Relaxed structures from a DFT study of Hf on Cu's site at the intrinsic stacking fault on (111) in Cu (Fm-3m)

They can include metastable forms and reference structures, such as a clean host or a free molecule. Learned potentials proposed many of the starting structures, and made any amorphous part.

A guest at one site (Cu131Hf), relaxed in r2SCAN:
132
Lattice="7.5852 -4.3793 0 0 8.7586 0 0 0 22.7193" pbc="T T T"
Cu 5.056 -2.919 2.049
Cu 7.584 -2.919 2.046
Cu 3.789 -0.728 2.043
Cu 6.32 -0.73 2.049
Cu 2.53 1.46 2.046
Cu 5.057 1.46 2.049
Cu 1.264 3.645 2.043
Cu 3.793 3.65 2.049
Cu 6.324 3.651 2.043
Cu 0 5.838 2.049
Cu 2.528 5.838 2.049
Cu 1.264 8.027 2.046
Cu 6.319 -3.647 4.103
Cu 5.045 -1.453 4.098
Cu 7.582 -1.459 4.103
Cu 1.264 0.73 4.093
Cu 3.795 0.732 4.103
Cu 6.321 0.73 4.112
Cu 2.531 2.92 4.103
Cu 5.068 2.926 4.098
Cu 1.264 5.096 4.098
Cu 3.793 5.109 4.112
Cu 0.001 7.296 4.103
Cu 2.527 7.296 4.103
Cu 6.296 -2.175 6.138
Cu 2.53 -0.001 6.144
Cu 1.264 2.191 6.144
Cu 3.818 2.204 6.138
Cu 7.584 4.379 6.144
Cu 1.264 6.54 6.138
Cu 5.048 0.006 6.175
Cu 7.584 -0.011 6.175
Cu 6.331 2.195 6.175
Cu 2.529 4.368 6.175
Cu 5.066 4.386 6.175
Cu 3.782 6.574 6.175
Cu 5.036 -2.9 8.23
Cu 7.543 -2.895 8.162
Cu 6.294 -0.721 8.23
Cu 2.571 1.484 8.162
Cu 5.078 1.479 8.23
Cu 3.82 3.658 8.23
Cu 0.006 5.811 8.23
Cu 2.522 5.811 8.23
Cu 1.264 7.98 8.162
Cu 3.764 -0.713 8.254
Cu 1.264 3.616 8.254
Cu 6.35 3.666 8.254
Cu 5.037 -1.449 10.319
Cu 7.522 -1.403 10.318
Hf 1.264 0.73 10.328
Cu 6.321 0.73 10.317
Cu 3.874 0.756 10.318
Cu 7.567 2.836 10.318
Cu 5.076 2.931 10.319
Cu 2.592 2.977 10.318
Cu 1.264 5.087 10.319
Cu 3.793 5.109 10.317
Cu 6.24 5.136 10.318
Cu 2.546 7.215 10.318
Cu 5.035 -2.904 12.412
Cu 3.764 -0.713 12.394
Cu 6.297 -0.719 12.412
Cu 5.079 1.475 12.412
Cu 1.264 3.617 12.394
Cu 3.817 3.661 12.412
Cu 6.349 3.666 12.394
Cu 0.002 5.813 12.412
Cu 2.526 5.813 12.412
Cu 7.536 -2.891 12.478
Cu 2.578 1.488 12.478
Cu 1.264 7.972 12.478
Cu 5.057 -1.46 14.473
Cu 7.584 -1.444 14.498
Cu 1.264 0.73 14.491
Cu 3.807 0.723 14.498
Cu 6.321 0.73 14.478
Cu 2.53 2.935 14.498
Cu 5.056 2.919 14.473
Cu 7.572 2.911 14.498
Cu 1.264 5.11 14.473
Cu 3.793 5.109 14.478
Cu 6.307 5.103 14.498
Cu 2.541 7.29 14.498
Cu 3.799 -2.192 16.544
Cu 6.323 -2.191 16.541
Cu -0.001 0 16.543
Cu 2.529 0 16.543
Cu 5.062 -0.005 16.544
Cu 1.264 2.19 16.543
Cu 3.791 2.189 16.541
Cu 6.314 2.187 16.544
Cu 0.001 4.386 16.544
Cu 2.527 4.386 16.544
Cu 5.051 4.375 16.544
Cu 1.264 6.571 16.541
Cu 5.059 -2.921 18.599
Cu 1.264 -0.731 18.598
Cu 3.793 -0.73 18.596
Cu 6.323 -0.731 18.599
Cu -0.001 1.46 18.598
Cu 2.529 1.46 18.598
Cu 5.055 1.458 18.599
Cu 1.264 3.649 18.596
Cu 3.79 3.649 18.599
Cu 6.321 3.649 18.596
Cu -0.001 5.841 18.599
Cu 2.529 5.841 18.599
Cu 2.529 -1.459 20.655
Cu 5.057 -1.46 20.655
Cu 1.264 0.73 20.65
Cu 3.792 0.729 20.655
Cu 6.321 0.73 20.653
Cu 0.001 2.92 20.655
Cu 2.527 2.92 20.655
Cu 5.057 2.92 20.655
Cu 7.584 2.92 20.655
Cu 1.264 5.109 20.655
Cu 3.793 5.109 20.653
Cu 6.321 5.108 20.655
Cu 6.321 -2.19 22.709
Cu 0.002 0.001 22.708
Cu 2.527 0.001 22.708
Cu 5.057 0.001 22.711
Cu 7.584 0 22.711
Cu 1.264 2.188 22.708
Cu 3.792 2.19 22.709
Cu 6.322 2.189 22.711
Cu 2.529 4.379 22.711
Cu 5.057 4.38 22.711
Cu 1.264 6.569 22.709
Cu 3.792 6.568 22.711

A guest at one site (Cu131Hf), relaxed in r2SCAN:
132
Lattice="7.5852 -4.3793 0 0 8.7586 0 0 0 22.7193" pbc="T T T"
Cu 5.057 -2.92 2.045
Cu 7.583 -2.917 2.04
Cu 3.792 -0.732 2.04
Cu 6.31 -0.723 2.034
Cu 2.528 1.46 2.032
Cu 5.058 1.462 2.04
Cu 1.262 3.65 2.04
Cu 3.795 3.65 2.04
Cu 6.332 3.656 2.034
Cu 0 5.839 2.045
Cu 2.528 5.826 2.034
Cu 1.265 8.026 2.04
Cu 6.328 -3.644 4.109
Cu 5.048 -1.457 4.109
Cu 7.561 -1.446 4.075
Cu 1.263 0.729 4.084
Cu 3.793 0.729 4.084
Cu 6.314 0.736 4.109
Cu 2.528 2.921 4.084
Cu 5.081 2.934 4.075
Cu 1.263 5.1 4.109
Cu 3.794 5.1 4.109
Cu 0.009 7.302 4.109
Cu 2.528 7.27 4.075
Cu 2.528 -0.05 6.103
Cu 1.221 2.215 6.103
Cu 3.836 2.215 6.103
Cu 6.303 -2.175 6.168
Cu 0.02 0.012 6.182
Cu 5.037 0.012 6.182
Cu 7.564 0.009 6.168
Cu 6.339 2.204 6.168
Cu 2.528 4.356 6.182
Cu 5.078 4.388 6.168
Cu 1.268 6.546 6.168
Cu 3.789 6.546 6.168
Cu 5.057 -2.92 8.248
Cu 0 5.839 8.248
Cu 7.506 -2.918 8.251
Cu 3.831 -0.8 8.251
Cu 6.32 -0.729 8.252
Hf 2.528 1.46 8.262
Cu 5.136 1.461 8.251
Cu 6.322 3.65 8.252
Cu 1.223 3.718 8.251
Cu 3.834 3.718 8.251
Cu 2.528 5.838 8.252
Cu 1.226 7.959 8.251
Cu 5.076 -1.471 10.336
Cu 2.528 -1.436 10.33
Cu 6.341 0.719 10.336
Cu 0.021 2.908 10.33
Cu 5.036 2.908 10.33
Cu 7.566 2.908 10.336
Cu 1.264 5.132 10.336
Cu 3.793 5.132 10.336
Cu 6.301 5.098 10.336
Cu 1.212 0.7 10.402
Cu 3.845 0.7 10.402
Cu 2.528 2.98 10.402
Cu 5.057 -2.92 12.41
Cu 7.571 -2.911 12.432
Cu 3.792 -0.746 12.432
Cu 6.315 -0.727 12.406
Cu 2.528 1.46 12.417
Cu 5.071 1.469 12.432
Cu 1.25 3.657 12.432
Cu 3.807 3.657 12.432
Cu 6.327 3.653 12.406
Cu 0 5.839 12.41
Cu 2.528 5.833 12.406
Cu 1.265 8.012 12.432
Cu 5.06 -1.463 14.48
Cu 7.581 -1.458 14.482
Cu 1.264 0.73 14.476
Cu 3.793 0.73 14.476
Cu 6.325 0.728 14.48
Cu 2.528 2.919 14.476
Cu 5.061 2.922 14.482
Cu 7.582 2.917 14.48
Cu 1.263 5.113 14.48
Cu 3.793 5.113 14.48
Cu 6.317 5.108 14.48
Cu 2.528 7.294 14.482
Cu 3.793 -2.188 16.537
Cu 6.322 -2.191 16.537
Cu 0 0 16.531
Cu 2.528 0 16.532
Cu 5.057 0 16.531
Cu 1.264 2.19 16.532
Cu 3.793 2.19 16.532
Cu 6.32 2.188 16.537
Cu 0.001 4.379 16.537
Cu 2.528 4.38 16.531
Cu 5.055 4.379 16.537
Cu 1.264 6.57 16.537
Cu 5.057 -2.92 18.591
Cu 1.263 -0.729 18.59
Cu 3.793 -0.729 18.59
Cu 6.321 -0.73 18.591
Cu 0.001 1.459 18.59
Cu 2.528 1.46 18.585
Cu 5.056 1.459 18.59
Cu 1.265 3.649 18.59
Cu 3.791 3.649 18.59
Cu 6.321 3.65 18.591
Cu 0 5.839 18.591
Cu 2.528 5.839 18.591
Cu 6.321 -3.649 20.647
Cu 2.528 -1.459 20.644
Cu 5.056 -1.46 20.647
Cu 1.267 0.731 20.644
Cu 3.79 0.731 20.644
Cu 6.321 0.73 20.647
Cu 0 2.919 20.644
Cu 2.528 2.917 20.644
Cu 5.057 2.919 20.644
Cu 1.264 5.109 20.647
Cu 3.793 5.109 20.647
Cu 0 7.298 20.647
Cu 3.792 -2.19 22.704
Cu 6.321 -2.189 22.704
Cu 0.004 0.002 22.698
Cu 2.528 -0.001 22.702
Cu 5.053 0.002 22.698
Cu 1.263 2.19 22.702
Cu 3.794 2.19 22.702
Cu 6.321 2.19 22.704
Cu 0 4.379 22.704
Cu 2.528 4.375 22.698
Cu 5.057 4.379 22.704
Cu 1.265 6.569 22.704

A guest at one site (Cu131Hf), relaxed in r2SCAN:
132
Lattice="7.5852 -4.3793 0 0 8.7586 0 0 0 22.7193" pbc="T T T"
Cu 5.031 -2.905 2.01
Cu 1.265 -0.73 2.018
Cu 3.785 -0.724 2.045
Cu 6.319 -0.739 2.045
Cu 0 1.461 2.018
Cu 2.554 1.475 2.01
Cu 5.066 1.463 2.045
Cu 1.266 3.64 2.045
Cu 6.32 3.649 2.018
Cu 3.8 3.656 2.045
Cu 0 5.809 2.01
Cu 2.519 5.842 2.045
Cu 6.276 -3.623 4.035
Cu 1.309 0.756 4.035
Cu 0 7.247 4.035
Cu 5.035 -1.451 4.104
Cu 2.508 -1.448 4.118
Cu 3.811 0.744 4.104
Cu 6.324 0.706 4.104
Cu 0 2.896 4.118
Cu 2.55 2.929 4.104
Cu 5.077 2.931 4.118
Cu 1.261 5.086 4.104
Cu 3.774 5.124 4.104
Cu 3.792 -2.189 6.188
Cu 6.281 -2.121 6.188
Hf 0 0 6.187
Cu 2.608 0 6.188
Cu 5.057 0 6.187
Cu 6.282 2.121 6.188
Cu 3.793 2.19 6.188
Cu 1.304 2.258 6.188
Cu 0 4.379 6.188
Cu 2.528 4.379 6.187
Cu 4.977 4.38 6.188
Cu 1.304 6.5 6.188
Cu 5.077 -2.931 8.257
Cu 1.31 -0.756 8.337
Cu 3.812 -0.744 8.27
Cu 6.324 -0.706 8.27
Cu 2.508 1.448 8.257
Cu 0 1.512 8.337
Cu 5.035 1.451 8.27
Cu 3.774 3.635 8.27
Cu 6.276 3.623 8.337
Cu 1.261 3.673 8.27
Cu 2.55 5.83 8.27
Cu 0 5.862 8.257
Cu 5.066 -1.462 10.334
Cu 3.786 0.723 10.334
Cu 6.318 0.739 10.334
Cu 2.52 2.917 10.334
Cu 1.267 5.118 10.334
Cu 3.799 5.103 10.334
Cu 6.321 -3.649 10.357
Cu 2.554 -1.474 10.367
Cu 1.265 0.73 10.357
Cu 0 2.949 10.367
Cu 5.032 2.905 10.367
Cu 0 7.298 10.357
Cu 5.053 -2.917 12.41
Cu 1.266 -0.731 12.414
Cu 3.797 -0.727 12.414
Cu 6.316 -0.727 12.414
Cu 0 1.462 12.414
Cu 2.532 1.462 12.41
Cu 5.057 1.454 12.414
Cu 6.319 3.648 12.414
Cu 1.269 3.652 12.414
Cu 3.788 3.652 12.414
Cu 0 5.834 12.41
Cu 2.528 5.833 12.414
Cu 6.32 -3.649 14.47
Cu 2.529 -1.46 14.47
Cu 5.058 -1.46 14.474
Cu 1.265 0.73 14.47
Cu 3.792 0.729 14.474
Cu 6.321 0.731 14.474
Cu 0 2.92 14.47
Cu 2.527 2.919 14.474
Cu 5.056 2.919 14.47
Cu 1.264 5.11 14.474
Cu 3.794 5.108 14.474
Cu 0 7.298 14.47
Cu 3.793 -2.19 16.528
Cu 6.322 -2.189 16.527
Cu 0 0 16.521
Cu 2.528 -0.001 16.527
Cu 5.057 0 16.527
Cu 1.263 2.19 16.527
Cu 3.793 2.19 16.528
Cu 6.32 2.191 16.527
Cu 0 4.379 16.528
Cu 2.528 4.379 16.527
Cu 5.057 4.378 16.527
Cu 1.265 6.57 16.527
Cu 5.057 -2.92 18.58
Cu 1.262 -0.729 18.58
Cu 3.793 -0.729 18.583
Cu 6.32 -0.73 18.583
Cu 0 1.457 18.58
Cu 2.528 1.46 18.58
Cu 5.057 1.459 18.583
Cu 1.265 3.649 18.583
Cu 3.792 3.65 18.583
Cu 6.323 3.651 18.58
Cu 0 5.84 18.58
Cu 2.528 5.838 18.583
Cu 6.32 -3.649 20.637
Cu 2.525 -1.458 20.633
Cu 5.056 -1.46 20.64
Cu 1.265 0.73 20.637
Cu 3.793 0.73 20.64
Cu 6.321 0.73 20.64
Cu 0 2.915 20.633
Cu 2.529 2.919 20.64
Cu 5.061 2.922 20.633
Cu 1.264 5.109 20.64
Cu 3.793 5.11 20.64
Cu 0 7.298 20.637
Cu 3.781 -2.183 22.688
Cu 6.318 -2.189 22.694
Cu 0 0 22.686
Cu 2.53 0.002 22.694
Cu 5.057 0 22.7
Cu 1.267 2.19 22.694
Cu 3.804 2.196 22.688
Cu 6.322 2.187 22.694
Cu 0 4.366 22.688
Cu 2.528 4.379 22.7
Cu 5.055 4.382 22.694
Cu 1.263 6.566 22.694

A guest at one site (Cu131Hf), relaxed in r2SCAN:
132
Lattice="7.5852 -4.3793 0 0 8.7586 0 0 0 22.7193" pbc="T T T"
Cu 5.057 -2.92 2.06
Cu 7.506 -2.919 2.059
Cu 3.832 -0.799 2.059
Cu 6.321 -0.73 2.059
Hf 2.528 1.46 2.059
Cu 5.136 1.46 2.059
Cu 6.321 3.649 2.059
Cu 1.224 3.718 2.059
Cu 3.832 3.718 2.059
Cu 0 5.839 2.06
Cu 2.528 5.839 2.059
Cu 1.225 7.96 2.059
Cu 5.079 -1.469 4.143
Cu 2.528 -1.436 4.129
Cu 6.34 0.715 4.143
Cu 0.02 2.908 4.129
Cu 5.036 2.908 4.129
Cu 7.563 2.911 4.143
Cu 1.267 5.133 4.143
Cu 3.789 5.133 4.143
Cu 6.302 5.095 4.143
Cu 1.22 0.704 4.211
Cu 3.837 0.704 4.211
Cu 2.528 2.971 4.211
Cu 3.794 -2.18 6.202
Cu 6.328 -2.196 6.202
Cu 2.528 -0.001 6.228
Cu 5.082 -0.015 6.236
Cu 1.263 2.19 6.228
Cu 3.794 2.19 6.228
Cu 6.314 2.183 6.202
Cu 0.009 4.376 6.202
Cu 2.528 4.409 6.236
Cu 5.048 4.376 6.202
Cu 7.56 4.365 6.236
Cu 1.262 6.578 6.202
Cu 5.057 -2.92 8.265
Cu 7.583 -2.922 8.27
Cu 3.795 -0.73 8.27
Cu 6.333 -0.737 8.277
Cu 2.528 1.46 8.278
Cu 5.059 1.458 8.27
Cu 6.309 3.643 8.277
Cu 1.265 3.652 8.27
Cu 3.792 3.652 8.27
Cu 0 5.839 8.265
Cu 2.528 5.852 8.277
Cu 1.261 8.028 8.27
Cu 6.321 -3.65 10.328
Cu 2.528 -1.455 10.335
Cu 5.057 -1.46 10.328
Cu 1.263 0.729 10.33
Cu 3.794 0.729 10.33
Cu 6.321 0.73 10.328
Cu 0.004 2.917 10.335
Cu 2.528 2.921 10.33
Cu 5.053 2.917 10.335
Cu 1.264 5.109 10.328
Cu 3.792 5.109 10.328
Cu 0 7.299 10.328
Cu 5.057 -2.92 12.394
Cu 1.262 -0.729 12.397
Cu 3.795 -0.729 12.397
Cu 6.322 -0.73 12.396
Cu -0.001 1.458 12.397
Cu 2.528 1.46 12.391
Cu 5.057 1.458 12.397
Cu 6.32 3.649 12.396
Cu 1.266 3.651 12.397
Cu 3.791 3.651 12.397
Cu 0 5.839 12.394
Cu 2.528 5.84 12.396
Cu 6.32 -3.649 14.456
Cu 2.528 -1.459 14.454
Cu 5.057 -1.461 14.456
Cu 1.266 0.731 14.454
Cu 3.79 0.731 14.454
Cu 6.322 0.73 14.456
Cu 0.001 2.919 14.454
Cu 2.528 2.917 14.454
Cu 5.056 2.919 14.454
Cu 1.264 5.11 14.456
Cu 3.793 5.11 14.456
Cu 0 7.298 14.456
Cu 3.792 -2.19 16.512
Cu 6.321 -2.189 16.512
Cu 0.003 0.002 16.506
Cu 2.528 -0.001 16.51
Cu 5.053 0.002 16.506
Cu 1.263 2.19 16.51
Cu 3.793 2.19 16.51
Cu 6.321 2.19 16.512
Cu 0 4.379 16.512
Cu 2.528 4.375 16.506
Cu 5.057 4.379 16.512
Cu 1.265 6.569 16.512
Cu 5.057 -2.92 18.572
Cu 7.583 -2.917 18.566
Cu 3.792 -0.733 18.566
Cu 6.31 -0.723 18.56
Cu 2.528 1.46 18.558
Cu 5.059 1.462 18.566
Cu 1.261 3.65 18.566
Cu 3.795 3.65 18.566
Cu 6.332 3.656 18.56
Cu 0 5.839 18.572
Cu 2.528 5.826 18.56
Cu 1.265 8.026 18.566
Cu 6.328 -3.643 20.635
Cu 5.048 -1.457 20.635
Cu 7.56 -1.445 20.601
Cu 1.263 0.729 20.609
Cu 3.794 0.729 20.609
Cu 6.314 0.736 20.635
Cu 2.528 2.921 20.609
Cu 5.082 2.934 20.601
Cu 1.262 5.1 20.635
Cu 3.794 5.1 20.635
Cu 0.009 7.302 20.635
Cu 2.528 7.269 20.601
Cu 2.528 -0.052 22.627
Cu 1.219 2.216 22.627
Cu 3.837 2.216 22.627
Cu 6.302 -2.175 22.695
Cu 0.021 0.012 22.709
Cu 5.036 0.012 22.709
Cu 7.563 0.009 22.695
Cu 6.34 2.204 22.695
Cu 2.528 4.356 22.709
Cu 5.079 4.388 22.695
Cu 1.267 6.545 22.695
Cu 3.789 6.545 22.695

A guest at one site (Cu131Hf), relaxed in r2SCAN:
132
Lattice="7.5852 -4.3793 0 0 8.7586 0 0 0 22.7193" pbc="T T T"
Cu 5.077 -2.931 2.065
Cu 1.309 -0.756 2.147
Cu 3.811 -0.744 2.079
Cu 6.324 -0.706 2.079
Cu 2.508 1.448 2.065
Cu 0 1.511 2.147
Cu 5.035 1.451 2.079
Cu 3.774 3.635 2.079
Cu 6.276 3.624 2.147
Cu 1.261 3.673 2.079
Cu 2.55 5.83 2.079
Cu 0 5.863 2.065
Cu 5.066 -1.463 4.138
Cu 3.785 0.724 4.138
Cu 6.319 0.739 4.138
Cu 2.519 2.916 4.138
Cu 1.266 5.119 4.138
Cu 3.8 5.103 4.138
Cu 6.32 -3.649 4.164
Cu 2.554 -1.475 4.172
Cu 1.265 0.73 4.164
Cu 0 2.949 4.172
Cu 5.031 2.905 4.172
Cu 0 7.298 4.164
Cu 3.804 -2.196 6.213
Cu 6.322 -2.187 6.207
Cu 0 0 6.215
Cu 2.53 -0.002 6.207
Cu 5.057 0 6.201
Cu 1.263 2.192 6.207
Cu 3.781 2.183 6.213
Cu 6.318 2.189 6.207
Cu 0 4.392 6.213
Cu 2.528 4.379 6.201
Cu 5.055 4.377 6.207
Cu 1.267 6.569 6.207
Cu 5.06 -2.922 8.267
Cu 1.265 -0.73 8.263
Cu 3.793 -0.73 8.261
Cu 6.321 -0.73 8.261
Cu 0 1.461 8.263
Cu 2.525 1.458 8.267
Cu 5.056 1.46 8.261
Cu 1.264 3.65 8.261
Cu 3.793 3.649 8.261
Cu 6.32 3.649 8.263
Cu 0 5.843 8.267
Cu 2.529 5.839 8.261
Cu 6.323 -3.65 10.323
Cu 2.528 -1.46 10.324
Cu 5.057 -1.459 10.321
Cu 1.263 0.729 10.323
Cu 3.793 0.729 10.321
Cu 6.32 0.73 10.321
Cu 0 2.92 10.324
Cu 2.528 2.92 10.321
Cu 5.057 2.919 10.324
Cu 1.265 5.109 10.321
Cu 3.792 5.109 10.321
Cu 0 7.301 10.323
Cu 5.057 -2.919 12.386
Cu 1.263 -0.729 12.386
Cu 3.793 -0.729 12.389
Cu 6.32 -0.73 12.389
Cu 0 1.458 12.386
Cu 2.528 1.46 12.386
Cu 5.057 1.459 12.389
Cu 1.265 3.65 12.389
Cu 3.792 3.65 12.389
Cu 6.323 3.65 12.386
Cu 0 5.839 12.386
Cu 2.528 5.838 12.389
Cu 6.32 -3.649 14.447
Cu 2.525 -1.458 14.443
Cu 5.056 -1.46 14.449
Cu 1.265 0.73 14.447
Cu 3.793 0.73 14.449
Cu 6.321 0.73 14.449
Cu 0 2.915 14.443
Cu 2.529 2.919 14.449
Cu 5.06 2.922 14.443
Cu 1.264 5.109 14.449
Cu 3.793 5.11 14.449
Cu 0 7.298 14.447
Cu 3.781 -2.183 16.496
Cu 6.318 -2.189 16.503
Cu 0 0 16.494
Cu 2.53 0.002 16.503
Cu 5.057 0 16.508
Cu 1.267 2.19 16.503
Cu 3.804 2.196 16.496
Cu 6.322 2.187 16.503
Cu 0 4.366 16.496
Cu 2.528 4.379 16.508
Cu 5.055 4.382 16.503
Cu 1.263 6.566 16.503
Cu 5.031 -2.905 18.537
Cu 1.265 -0.73 18.545
Cu 0 1.461 18.545
Cu 2.554 1.475 18.537
Cu 6.32 3.649 18.545
Cu 0 5.81 18.537
Cu 3.785 -0.724 18.571
Cu 6.319 -0.739 18.571
Cu 5.066 1.463 18.571
Cu 1.266 3.64 18.571
Cu 3.8 3.656 18.571
Cu 2.519 5.842 18.571
Cu 6.276 -3.624 20.563
Cu 5.035 -1.451 20.631
Cu 2.508 -1.448 20.644
Cu 3.811 0.744 20.631
Cu 6.324 0.706 20.631
Cu 1.309 0.756 20.563
Cu 0 2.896 20.644
Cu 2.55 2.929 20.631
Cu 5.077 2.931 20.644
Cu 1.261 5.086 20.631
Cu 3.774 5.124 20.631
Cu 0 7.247 20.563
Cu 3.793 -2.19 22.714
Cu 6.281 -2.121 22.714
Hf 0 0 22.714
Cu 2.608 0 22.714
Cu 5.057 0 22.714
Cu 6.281 2.121 22.714
Cu 3.793 2.19 22.714
Cu 1.304 2.258 22.714
Cu 0 4.379 22.714
Cu 2.528 4.379 22.714
Cu 4.977 4.379 22.714
Cu 1.304 6.5 22.714
